Relaxed crystal structures

SrRu2Rh2B4 (P-4), relaxed in r2SCAN:
{"group": "P-4", "cell": {"a": 7.581, "c": 3.97}, "sites": [["Sr", "1a", 0, 0, 0], ["Sr", "1d", 0.5, 0.5, 0.5], ["Rh", "4h", 0.1478, 0.3911, 0.8926], ["Ru", "4h", 0.3551, 0.1108, 0.6083], ["B", "4h", 0.16, 0.2888, 0.3936], ["B", "4h", 0.3324, 0.2093, 0.1113]]}

SrRu2Rh2B4 (P-4), relaxed in r2SCANh:
{"group": "P-4", "cell": {"a": 7.56, "c": 3.955}, "sites": [["Sr", "1a", 0, 0, 0], ["Sr", "1d", 0.5, 0.5, 0.5], ["Rh", "4h", 0.1472, 0.3914, 0.8933], ["Ru", "4h", 0.3554, 0.111, 0.6074], ["B", "4h", 0.1593, 0.29, 0.3944], ["B", "4h", 0.3326, 0.2091, 0.1109]]}

SrOs3RhB4 (Pc), relaxed in r2SCAN:
{"group": "Pn", "cell": {"a": 7.596, "b": 3.994, "c": 7.628, "beta": 89.57}, "sites": [["Sr", "2a", 0.25, 0.2302, 0.25], ["Rh", "2a", 0.8626, 0.1421, 0.0996], ["Os", "2a", 0.6445, 0.1395, 0.389], ["Os", "2a", 0.6077, 0.6383, 0.1368], ["Os", "2a", 0.8955, 0.6395, 0.356], ["B", "2a", 0.5455, 0.6381, 0.4105], ["B", "2a", 0.9744, 0.6451, 0.0876], ["B", "2a", 0.5788, 0.1408, 0.0394], ["B", "2a", 0.915, 0.1425, 0.4658]]}

SrOs2RhIrB4 (P2), relaxed in r2SCAN:
{"group": "P2", "cell": {"a": 7.642, "b": 3.968, "c": 7.635, "beta": 89.93}, "sites": [["Sr", "1a", 0, 0, 0], ["Sr", "1d", 0.5, 0.5098, 0.5], ["Rh", "2e", 0.3909, 0.8896, 0.1465], ["Ir", "2e", 0.8522, 0.1046, 0.3927], ["Os", "2e", 0.11, 0.6046, 0.3535], ["Os", "2e", 0.6438, 0.3874, 0.1106], ["B", "2e", 0.2813, 0.3912, 0.1552], ["B", "2e", 0.8422, 0.6024, 0.2798], ["B", "2e", 0.2138, 0.1078, 0.3323], ["B", "2e", 0.6682, 0.8862, 0.2111]]}

SrOsRhP2 (I-4m2), relaxed in r2SCAN:
{"group": "I-4m2", "cell": {"a": 3.982, "c": 11.826}, "sites": [["Sr", "2a", 0, 0, 0], ["Rh", "2c", 0, 0.5, 0.25], ["Os", "2d", 0, 0.5, 0.75], ["P", "4e", 0, 0, 0.3527]]}

SrOs3RhB4 (P-1), relaxed in r2SCAN:
{"group": "P-1", "cell": {"a": 7.627, "b": 7.593, "c": 3.992, "alpha": 90.07, "beta": 90.25, "gamma": 89.59}, "sites": [["Sr", "2i", 0.2495, 0.245, 0.2331], ["Rh", "2i", 0.102, 0.8597, 0.1387], ["Os", "2i", 0.3934, 0.6416, 0.1397], ["Os", "2i", 0.1388, 0.6045, 0.6357], ["Os", "2i", 0.3577, 0.8917, 0.6409], ["B", "2i", 0.4131, 0.5311, 0.6402], ["B", "2i", 0.0913, 0.9608, 0.6379], ["B", "2i", 0.045, 0.5761, 0.1389], ["B", "2i", 0.4721, 0.9119, 0.1436]]}

SrOs3RhB4 (I-4), relaxed in r2SCAN:
{"group": "I-4", "cell": {"a": 7.56, "c": 15.224}, "sites": [["Sr", "4e", 0, 0, 0.248], ["Sr", "4f", 0, 0.5, -0.0005], ["Rh", "8g", 0.1135, 0.855, 0.0606], ["Os", "8g", 0.8834, 0.6429, 0.188], ["Os", "8g", 0.3556, 0.6163, 0.938], ["Os", "8g", 0.3834, 0.8533, 0.1878], ["B", "8g", 0.1667, 0.1546, 0.0823], ["B", "8g", 0.8331, 0.3578, 0.17], ["B", "8g", 0.6426, 0.6645, 0.9193], ["B", "8g", 0.3356, 0.141, 0.1695]]}

SrOs3RhB4 (P2), relaxed in r2SCAN:
{"group": "P2", "cell": {"a": 7.607, "b": 3.992, "c": 7.624, "beta": 89.71}, "sites": [["Sr", "1a", 0, 0, 0], ["Sr", "1d", 0.5, 0.5346, 0.5], ["Rh", "2e", 0.3908, 0.9067, 0.1487], ["Os", "2e", 0.8561, 0.1251, 0.3916], ["Os", "2e", 0.1084, 0.6244, 0.3552], ["Os", "2e", 0.6451, 0.4022, 0.1099], ["B", "2e", 0.2795, 0.4089, 0.1574], ["B", "2e", 0.8351, 0.6229, 0.2859], ["B", "2e", 0.2096, 0.126, 0.3348], ["B", "2e", 0.6705, 0.906, 0.2134]]}
